Relaxed structures from a DFT study of an adlayer of NH3 on Al-terminated Al3Ti(110)

They can include metastable forms and reference structures, such as a clean host or a free molecule. Learned potentials proposed many of the starting structures, and made any amorphous part.

A slab (Al66H24N8Ti18), relaxed in rev-vdW-DF2 with the first 48 atoms held:
116
Lattice="10.842 0 0 -2.7105 12.9145 0 0 0 25" pbc="T T F"
Al 1.355 2.152 6
Al 4.066 2.152 6
Al 6.776 2.152 6
Al 9.487 2.152 6
Al -1.355 6.457 6
Al 1.355 6.457 6
Al 4.066 6.457 6
Al 6.776 6.457 6
Al -1.355 10.762 6
Al 1.355 10.762 6
Al 4.066 10.762 6
Al 6.776 10.762 6
Al 0 0 7.355
Ti 2.711 0 7.355
Al 5.421 0 7.355
Ti 8.132 0 7.355
Ti 0 4.305 7.355
Al 2.71 4.305 7.355
Ti 5.421 4.305 7.355
Al 8.132 4.305 7.355
Al 0 8.61 7.355
Ti 2.711 8.61 7.355
Al 5.421 8.61 7.355
Ti 8.131 8.61 7.355
Al 1.355 2.152 8.71
Al 4.066 2.152 8.71
Al 6.776 2.152 8.71
Al 9.487 2.152 8.71
Al -1.355 6.457 8.71
Al 1.355 6.457 8.71
Al 4.066 6.457 8.71
Al 6.776 6.457 8.71
Al -1.355 10.762 8.71
Al 1.355 10.762 8.71
Al 4.066 10.762 8.71
Al 6.776 10.762 8.71
Ti 0 0 10.066
Al 2.711 0 10.066
Ti 5.421 0 10.066
Al 8.132 0 10.066
Al 0 4.305 10.066
Ti 2.71 4.305 10.066
Al 5.421 4.305 10.066
Ti 8.132 4.305 10.066
Ti 0 8.61 10.066
Al 2.711 8.61 10.066
Ti 5.421 8.61 10.066
Al 8.131 8.61 10.066
Al 4.066 2.148 11.408
Al 9.487 2.148 11.408
Al 1.353 2.151 11.384
Al 6.774 2.151 11.384
Al 1.348 6.453 11.379
Al 4.058 6.46 11.38
Al 6.769 6.453 11.379
Al 9.479 6.46 11.38
Al -1.36 10.768 11.407
Al 1.355 10.765 11.388
Al 4.061 10.768 11.407
Al 6.776 10.765 11.388
Ti 2.703 0 12.767
Ti 8.123 0 12.767
Ti -0.007 4.305 12.774
Ti 5.414 4.305 12.774
Ti 2.69 8.609 12.77
Ti 8.111 8.608 12.771
Al 5.409 -0.001 12.938
Al 10.83 -0.001 12.939
Al 2.714 4.308 12.968
Al 8.135 4.308 12.968
Al -0.023 8.606 12.965
Al 5.398 8.606 12.965
Al 1.351 2.158 14.009
Al 6.771 2.158 14.009
Al 1.334 10.754 14.018
Al 6.755 10.754 14.018
Al 4.069 2.155 14.14
Al 9.49 2.155 14.14
Al 1.365 6.418 14.071
Al 6.786 6.418 14.071
Al -1.345 6.501 14.079
Al 4.076 6.502 14.078
Al -1.384 10.759 14.137
Al 4.037 10.759 14.137
H 0.623 4.923 16.09
H 6.039 4.926 16.091
N 1.408 5.592 16.133
N 6.827 5.592 16.133
N -1.31 7.341 16.145
N 4.112 7.344 16.144
H 3.296 7.976 16.103
H 8.717 7.973 16.105
H 4.029 0.668 16.233
H 9.451 0.667 16.233
N 4.064 1.699 16.208
N 9.485 1.699 16.208
H 2.264 5.019 16.18
H 7.68 5.015 16.178
H -0.474 7.945 16.163
H 4.948 7.948 16.161
N -1.384 11.295 16.196
N 4.037 11.296 16.196
H -1.344 12.327 16.157
H 4.078 12.328 16.156
H 3.218 2.045 16.683
H 4.903 2.017 16.715
H 8.639 2.045 16.683
H 10.324 2.017 16.715
H -2.227 11.014 16.718
H -0.541 10.975 16.692
H 3.194 11.017 16.718
H 4.88 10.977 16.693
H 1.336 6.144 17.001
H 6.759 6.144 17.001
H -1.343 6.802 17.023
H 4.079 6.807 17.024

A slab (Al66H24N8Ti18), relaxed in rev-vdW-DF2 with the first 48 atoms held:
116
Lattice="10.842 0 0 -2.7105 12.9145 0 0 0 25" pbc="T T F"
Al 1.355 2.152 6
Al 4.066 2.152 6
Al 6.776 2.152 6
Al 9.487 2.152 6
Al -1.355 6.457 6
Al 1.355 6.457 6
Al 4.066 6.457 6
Al 6.776 6.457 6
Al -1.355 10.762 6
Al 1.355 10.762 6
Al 4.066 10.762 6
Al 6.776 10.762 6
Al 0 0 7.355
Ti 2.711 0 7.355
Al 5.421 0 7.355
Ti 8.132 0 7.355
Ti 0 4.305 7.355
Al 2.71 4.305 7.355
Ti 5.421 4.305 7.355
Al 8.132 4.305 7.355
Al 0 8.61 7.355
Ti 2.711 8.61 7.355
Al 5.421 8.61 7.355
Ti 8.131 8.61 7.355
Al 1.355 2.152 8.71
Al 4.066 2.152 8.71
Al 6.776 2.152 8.71
Al 9.487 2.152 8.71
Al -1.355 6.457 8.71
Al 1.355 6.457 8.71
Al 4.066 6.457 8.71
Al 6.776 6.457 8.71
Al -1.355 10.762 8.71
Al 1.355 10.762 8.71
Al 4.066 10.762 8.71
Al 6.776 10.762 8.71
Ti 0 0 10.066
Al 2.711 0 10.066
Ti 5.421 0 10.066
Al 8.132 0 10.066
Al 0 4.305 10.066
Ti 2.71 4.305 10.066
Al 5.421 4.305 10.066
Ti 8.132 4.305 10.066
Ti 0 8.61 10.066
Al 2.711 8.61 10.066
Ti 5.421 8.61 10.066
Al 8.131 8.61 10.066
Al 4.066 2.147 11.408
Al 9.487 2.147 11.408
Al 1.353 2.151 11.384
Al 6.774 2.151 11.384
Al 1.348 6.453 11.379
Al 4.058 6.46 11.38
Al 6.769 6.453 11.379
Al 9.479 6.46 11.38
Al -1.36 10.768 11.407
Al 1.354 10.765 11.388
Al 4.061 10.768 11.407
Al 6.776 10.765 11.388
Ti 2.703 0 12.767
Ti 8.123 0 12.767
Ti -0.007 4.304 12.774
Ti 5.414 4.304 12.774
Ti 2.69 8.608 12.771
Ti 8.111 8.608 12.771
Al 2.699 12.913 12.938
Al 8.12 12.913 12.938
Al 2.715 4.308 12.967
Al 8.136 4.308 12.967
Al -0.023 8.606 12.966
Al 5.398 8.606 12.965
Al 1.351 2.158 14.009
Al 6.772 2.158 14.009
Al 1.334 10.754 14.018
Al 6.755 10.754 14.018
Al 4.069 2.154 14.141
Al 9.491 2.154 14.141
Al 1.365 6.417 14.071
Al 6.786 6.417 14.071
Al -1.345 6.5 14.078
Al 4.076 6.5 14.078
Al -1.384 10.758 14.137
Al 4.037 10.758 14.137
H 0.626 4.911 16.082
H 6.044 4.914 16.084
N 1.409 5.583 16.131
N 6.828 5.585 16.131
N -1.31 7.334 16.146
N 4.11 7.336 16.145
H 3.293 7.967 16.107
H 8.716 7.966 16.109
H 4.03 0.645 16.214
H 9.451 0.643 16.212
N 4.067 1.678 16.204
N 9.489 1.675 16.204
H 2.266 5.011 16.177
H 7.685 5.012 16.178
H -0.474 7.938 16.166
H 4.945 7.94 16.165
N -1.383 11.279 16.199
N 4.038 11.28 16.199
H -1.34 12.311 16.171
H 4.08 12.312 16.171
H 3.223 2.018 16.686
H 4.908 1.986 16.714
H 8.645 2.015 16.686
H 10.329 1.982 16.714
H -2.225 10.995 16.719
H -0.539 10.953 16.692
H 3.195 10.995 16.719
H 4.881 10.954 16.692
H 1.333 6.129 17.002
H 6.754 6.132 17.002
H -1.342 6.791 17.022
H 4.078 6.794 17.022

A slab (Al66H24N8Ti18), relaxed in rev-vdW-DF2 with the first 48 atoms held:
116
Lattice="10.842 0 0 -2.7105 12.9145 0 0 0 25" pbc="T T F"
Al 1.355 2.152 6
Al 4.066 2.152 6
Al 6.776 2.152 6
Al 9.487 2.152 6
Al -1.355 6.457 6
Al 1.355 6.457 6
Al 4.066 6.457 6
Al 6.776 6.457 6
Al -1.355 10.762 6
Al 1.355 10.762 6
Al 4.066 10.762 6
Al 6.776 10.762 6
Al 0 0 7.355
Ti 2.711 0 7.355
Al 5.421 0 7.355
Ti 8.132 0 7.355
Ti 0 4.305 7.355
Al 2.71 4.305 7.355
Ti 5.421 4.305 7.355
Al 8.132 4.305 7.355
Al 0 8.61 7.355
Ti 2.711 8.61 7.355
Al 5.421 8.61 7.355
Ti 8.131 8.61 7.355
Al 1.355 2.152 8.71
Al 4.066 2.152 8.71
Al 6.776 2.152 8.71
Al 9.487 2.152 8.71
Al -1.355 6.457 8.71
Al 1.355 6.457 8.71
Al 4.066 6.457 8.71
Al 6.776 6.457 8.71
Al -1.355 10.762 8.71
Al 1.355 10.762 8.71
Al 4.066 10.762 8.71
Al 6.776 10.762 8.71
Ti 0 0 10.066
Al 2.711 0 10.066
Ti 5.421 0 10.066
Al 8.132 0 10.066
Al 0 4.305 10.066
Ti 2.71 4.305 10.066
Al 5.421 4.305 10.066
Ti 8.132 4.305 10.066
Ti 0 8.61 10.066
Al 2.711 8.61 10.066
Ti 5.421 8.61 10.066
Al 8.131 8.61 10.066
Al 4.066 2.148 11.408
Al 9.487 2.148 11.408
Al 1.352 2.151 11.384
Al 6.773 2.151 11.383
Al 1.348 6.453 11.379
Al 4.058 6.46 11.38
Al 6.769 6.453 11.379
Al 9.479 6.46 11.38
Al -1.36 10.768 11.407
Al 1.355 10.765 11.387
Al 4.061 10.768 11.407
Al 6.776 10.765 11.389
Ti 2.702 0.001 12.767
Ti 8.123 0 12.767
Ti -0.007 4.305 12.774
Ti 5.414 4.306 12.774
Ti 2.69 8.608 12.77
Ti 8.111 8.609 12.77
Al 5.409 -0.001 12.941
Al 10.83 0 12.939
Al 2.715 4.309 12.967
Al 8.136 4.311 12.968
Al -0.023 8.607 12.964
Al 5.398 8.607 12.965
Al 1.352 2.159 14.009
Al 6.772 2.159 14.008
Al 1.333 10.755 14.015
Al 6.754 10.755 14.019
Al 4.071 2.155 14.141
Al 9.49 2.156 14.14
Al 1.365 6.419 14.071
Al 6.786 6.419 14.071
Al -1.345 6.502 14.078
Al 4.077 6.501 14.078
Al -1.384 10.758 14.137
Al 4.033 10.757 14.136
H 0.625 4.92 16.087
H 6.043 4.927 16.087
N 1.408 5.592 16.13
N 6.829 5.595 16.131
N -1.31 7.341 16.144
N 4.11 7.34 16.145
H 3.292 7.969 16.106
H 8.717 7.974 16.105
H 4.026 0.656 16.226
H 9.452 0.65 16.218
N 4.069 1.688 16.207
N 9.488 1.682 16.204
H 2.265 5.021 16.18
H 7.684 5.02 16.181
H -0.473 7.944 16.163
H 4.943 7.948 16.163
N -1.379 11.278 16.2
N 4.033 11.281 16.199
H -1.336 12.31 16.174
H 4.072 12.313 16.162
H 3.227 2.037 16.686
H 4.911 1.998 16.713
H 8.643 2.024 16.683
H 10.328 1.993 16.713
H -2.22 10.993 16.721
H -0.534 10.952 16.691
H 3.19 10.998 16.721
H 4.877 10.962 16.695
H 1.331 6.144 16.997
H 6.756 6.15 16.997
H -1.344 6.801 17.022
H 4.08 6.801 17.024

A slab (Al66H24N8Ti18), relaxed in rev-vdW-DF2 with the first 48 atoms held:
116
Lattice="10.842 0 0 -2.7105 12.9145 0 0 0 25" pbc="T T F"
Al 1.355 2.152 6
Al 4.066 2.152 6
Al 6.776 2.152 6
Al 9.487 2.152 6
Al -1.355 6.457 6
Al 1.355 6.457 6
Al 4.066 6.457 6
Al 6.776 6.457 6
Al -1.355 10.762 6
Al 1.355 10.762 6
Al 4.066 10.762 6
Al 6.776 10.762 6
Al 0 0 7.355
Ti 2.711 0 7.355
Al 5.421 0 7.355
Ti 8.132 0 7.355
Ti 0 4.305 7.355
Al 2.71 4.305 7.355
Ti 5.421 4.305 7.355
Al 8.132 4.305 7.355
Al 0 8.61 7.355
Ti 2.711 8.61 7.355
Al 5.421 8.61 7.355
Ti 8.131 8.61 7.355
Al 1.355 2.152 8.71
Al 4.066 2.152 8.71
Al 6.776 2.152 8.71
Al 9.487 2.152 8.71
Al -1.355 6.457 8.71
Al 1.355 6.457 8.71
Al 4.066 6.457 8.71
Al 6.776 6.457 8.71
Al -1.355 10.762 8.71
Al 1.355 10.762 8.71
Al 4.066 10.762 8.71
Al 6.776 10.762 8.71
Ti 0 0 10.066
Al 2.711 0 10.066
Ti 5.421 0 10.066
Al 8.132 0 10.066
Al 0 4.305 10.066
Ti 2.71 4.305 10.066
Al 5.421 4.305 10.066
Ti 8.132 4.305 10.066
Ti 0 8.61 10.066
Al 2.711 8.61 10.066
Ti 5.421 8.61 10.066
Al 8.131 8.61 10.066
Al 1.361 2.148 11.386
Al 4.074 2.154 11.402
Al 6.784 2.155 11.376
Al 9.487 2.158 11.394
Al -1.353 6.457 11.385
Al 1.356 6.458 11.407
Al 4.068 6.458 11.381
Al 6.776 6.464 11.399
Al -1.352 10.757 11.411
Al 1.355 10.758 11.381
Al 4.069 10.757 11.415
Al 6.777 10.761 11.381
Ti 2.732 -0.001 12.783
Ti 0.003 4.299 12.78
Ti 5.428 4.32 12.761
Ti 2.716 8.6 12.763
Ti 8.136 8.608 12.765
Ti 5.429 12.913 12.791
Al 8.131 4.311 12.936
Al 0.008 8.599 12.935
Al 5.429 8.608 12.939
Al 0.016 0.017 12.969
Al 2.706 4.292 12.964
Al 2.728 12.892 12.993
Al 6.763 2.141 13.986
Al -1.351 6.443 14.015
Al 4.061 6.456 14.004
Al 1.376 10.749 13.998
Al 6.808 10.765 14.002
Al 1.344 2.116 14.09
Al 4.068 2.179 14.117
Al 9.459 2.195 14.106
Al 1.35 6.449 14.136
Al 6.775 6.454 14.126
Al -1.322 10.757 14.138
Al 4.089 10.735 14.165
H 4.295 4.024 15.831
H 0.458 0.557 16.095
H 2.105 0.593 16.105
N 4.086 3.045 16.104
H -1.372 9.129 16.102
N 1.268 1.194 16.161
N 9.357 2.812 16.165
H 8.488 3.364 16.202
N 1.361 6.818 16.218
N 6.757 6.859 16.201
N -1.32 10.158 16.185
N 4.153 10.411 16.215
H 1.412 7.844 16.301
H 6.776 7.889 16.256
H -0.702 3.455 16.355
H 3.72 9.499 16.406
H 2.001 12.777 16.406
H 5.127 10.39 16.546
H 6.162 0.573 16.656
H 4.869 2.714 16.682
H 3.227 3.053 16.673
H 2.202 6.432 16.671
H 0.517 6.483 16.704
H 5.918 6.515 16.689
H 7.604 6.51 16.671
H -0.478 10.408 16.721
H -2.161 10.465 16.692
H 3.64 11.159 16.737
H 9.302 2.096 16.902
H 1.243 1.661 17.081
N 2.772 12.845 17.087
H 5.122 0.367 17.94

A slab (Al66H27N9Ti18), relaxed in rev-vdW-DF2 with the first 48 atoms held:
120
Lattice="10.842 0 0 -2.7105 12.9145 0 0 0 25" pbc="T T F"
Al 1.355 2.152 6
Al 4.066 2.152 6
Al 6.776 2.152 6
Al 9.487 2.152 6
Al -1.355 6.457 6
Al 1.355 6.457 6
Al 4.066 6.457 6
Al 6.776 6.457 6
Al -1.355 10.762 6
Al 1.355 10.762 6
Al 4.066 10.762 6
Al 6.776 10.762 6
Al 0 0 7.355
Ti 2.711 0 7.355
Al 5.421 0 7.355
Ti 8.132 0 7.355
Ti 0 4.305 7.355
Al 2.71 4.305 7.355
Ti 5.421 4.305 7.355
Al 8.132 4.305 7.355
Al 0 8.61 7.355
Ti 2.711 8.61 7.355
Al 5.421 8.61 7.355
Ti 8.131 8.61 7.355
Al 1.355 2.152 8.71
Al 4.066 2.152 8.71
Al 6.776 2.152 8.71
Al 9.487 2.152 8.71
Al -1.355 6.457 8.71
Al 1.355 6.457 8.71
Al 4.066 6.457 8.71
Al 6.776 6.457 8.71
Al -1.355 10.762 8.71
Al 1.355 10.762 8.71
Al 4.066 10.762 8.71
Al 6.776 10.762 8.71
Ti 0 0 10.066
Al 2.711 0 10.066
Ti 5.421 0 10.066
Al 8.132 0 10.066
Al 0 4.305 10.066
Ti 2.71 4.305 10.066
Al 5.421 4.305 10.066
Ti 8.132 4.305 10.066
Ti 0 8.61 10.066
Al 2.711 8.61 10.066
Ti 5.421 8.61 10.066
Al 8.131 8.61 10.066
Al 4.072 2.15 11.405
Al 1.362 2.151 11.397
Al 6.782 2.153 11.367
Al 9.483 2.161 11.391
Al -1.351 6.459 11.381
Al 1.357 6.46 11.413
Al 4.067 6.456 11.382
Al 6.775 6.459 11.394
Al -1.359 10.761 11.408
Al 1.353 10.764 11.388
Al 4.071 10.753 11.39
Al 6.773 10.757 11.371
Ti 2.71 0 12.776
Ti -0.003 4.311 12.762
Ti 5.423 4.306 12.764
Ti 2.719 8.613 12.778
Ti 8.134 8.597 12.758
Ti 5.428 12.912 12.788
Al 8.121 4.317 12.911
Al 5.431 8.591 12.933
Al 0.006 0.036 13.019
Al 2.698 4.274 12.986
Al 0.014 8.611 12.962
Al 2.711 12.869 12.958
Al 6.755 2.117 13.969
Al -1.35 6.44 14.008
Al 4.056 6.456 14.005
Al 6.812 10.748 13.974
Al 1.336 2.126 14.133
Al 4.057 2.145 14.122
Al 9.451 2.225 14.098
Al 1.35 6.443 14.143
Al 6.77 6.447 14.126
Al 4.109 10.724 14.104
Al -1.336 10.755 14.122
Al 1.382 10.776 14.098
H 4.362 4.008 15.853
H -1.44 8.916 15.871
N 9.271 2.984 16.091
H 9.86 3.829 16.139
N -1.401 9.919 16.14
H 2.149 12.408 16.074
N 4.279 3.02 16.163
H 8.29 3.283 16.181
N 1.371 6.743 16.239
N 6.773 6.703 16.226
N 4.25 10.271 16.201
N 1.439 11.662 16.163
H 0.529 12.145 16.175
H 6.805 12.641 16.172
N 1.272 1.828 16.273
H 5.215 9.923 16.32
H 6.804 7.721 16.388
H 1.46 7.763 16.37
H 3.601 9.502 16.424
H 2.125 1.304 16.506
H 5.211 2.749 16.506
H 0.466 1.25 16.585
H 8.534 10.135 16.578
H 2.195 6.311 16.681
H 5.933 6.323 16.686
H 7.618 6.302 16.659
H 0.513 6.423 16.715
H 1.27 2.693 16.83
H -0.654 10.037 16.84
H 9.486 2.333 16.859
H 4.122 11.035 16.879
H 3.619 2.986 16.955
N 9.646 0.087 17.136
H 1.576 11.173 17.062
H 8.697 0.244 17.495
H 7.322 12.229 17.69
